Relaxed structures: P63/mmc BN(0001) on Cmc21 Al4CO4(110)

8 cells of BN(0001) on 1 of Al4CO4(110), with [11-20] along [1-10]; the film is strained by +4.7% and +2.4% in the plane and +0.4% along its normal. The learned potential PET-MAD placed the film on the substrate, for up to three pairs of terminations. DFT then relaxed up to 6 Å on each side of the interface, with the rest of the substrate held and the rest of the film rigid, and the same atoms of each slab alone.

The strained slab of P63/mmc BN(0001) alone (48 B and 48 N atoms), relaxed in r2SCAN+rVV10:
96
Lattice="5.126 0 0 0 9.0732 0 0 0 30.24" pbc="T T F"
B 0.197 0.492 6.689
B 2.76 0.492 6.689
N 0.196 2.002 6.687
N 2.759 2.002 6.687
B 1.478 2.761 6.689
B 4.041 2.761 6.689
N 1.478 4.27 6.687
N 4.041 4.27 6.687
B 0.197 5.029 6.689
B 2.76 5.029 6.689
N 0.196 6.538 6.687
N 2.759 6.538 6.687
B 1.478 7.297 6.689
B 4.041 7.297 6.689
N 1.478 8.807 6.687
N 4.041 8.807 6.687
N 0.182 0.51 10.082
N 2.745 0.51 10.082
B 0.182 2.019 10.082
B 2.745 2.019 10.082
N 1.463 2.779 10.082
N 4.026 2.779 10.082
B 1.464 4.288 10.082
B 4.027 4.288 10.082
N 0.182 5.047 10.082
N 2.745 5.047 10.082
B 0.182 6.556 10.082
B 2.745 6.556 10.082
N 1.463 7.315 10.082
N 4.026 7.315 10.082
B 1.464 8.824 10.082
B 4.027 8.824 10.082
B 0.182 0.499 13.497
B 2.745 0.499 13.497
N 0.182 2.008 13.496
N 2.745 2.008 13.496
B 1.464 2.767 13.497
B 4.027 2.767 13.497
N 1.464 4.277 13.496
N 4.027 4.277 13.496
B 0.182 5.035 13.497
B 2.745 5.035 13.497
N 0.182 6.545 13.496
N 2.745 6.545 13.496
B 1.464 7.304 13.497
B 4.027 7.304 13.497
N 1.464 8.813 13.496
N 4.027 8.813 13.496
N 0.179 0.494 16.75
N 2.742 0.494 16.75
B 0.179 2.004 16.75
B 2.742 2.004 16.75
N 1.46 2.762 16.75
N 4.023 2.762 16.75
B 1.461 4.272 16.75
B 4.024 4.272 16.75
N 0.179 5.031 16.75
N 2.742 5.031 16.75
B 0.179 6.54 16.75
B 2.742 6.54 16.75
N 1.46 7.299 16.75
N 4.023 7.299 16.75
B 1.461 8.809 16.75
B 4.024 8.809 16.75
B 0.184 0.478 20.167
B 2.747 0.478 20.167
N 0.184 1.987 20.167
N 2.747 1.987 20.167
B 1.466 2.746 20.167
B 4.029 2.746 20.167
N 1.465 4.255 20.167
N 4.028 4.255 20.167
B 0.184 5.014 20.167
B 2.747 5.014 20.167
N 0.184 6.524 20.167
N 2.747 6.524 20.167
B 1.466 7.283 20.167
B 4.029 7.283 20.167
N 1.465 8.792 20.167
N 4.028 8.792 20.167
N 0.192 0.502 23.553
N 2.755 0.502 23.553
B 0.193 2.011 23.552
B 2.755 2.011 23.552
N 1.473 2.77 23.553
N 4.036 2.77 23.553
B 1.474 4.279 23.552
B 4.037 4.279 23.552
N 0.192 5.039 23.553
N 2.755 5.039 23.553
B 0.193 6.548 23.552
B 2.755 6.548 23.552
N 1.473 7.307 23.553
N 4.036 7.307 23.553
B 1.474 8.816 23.552
B 4.037 8.816 23.552
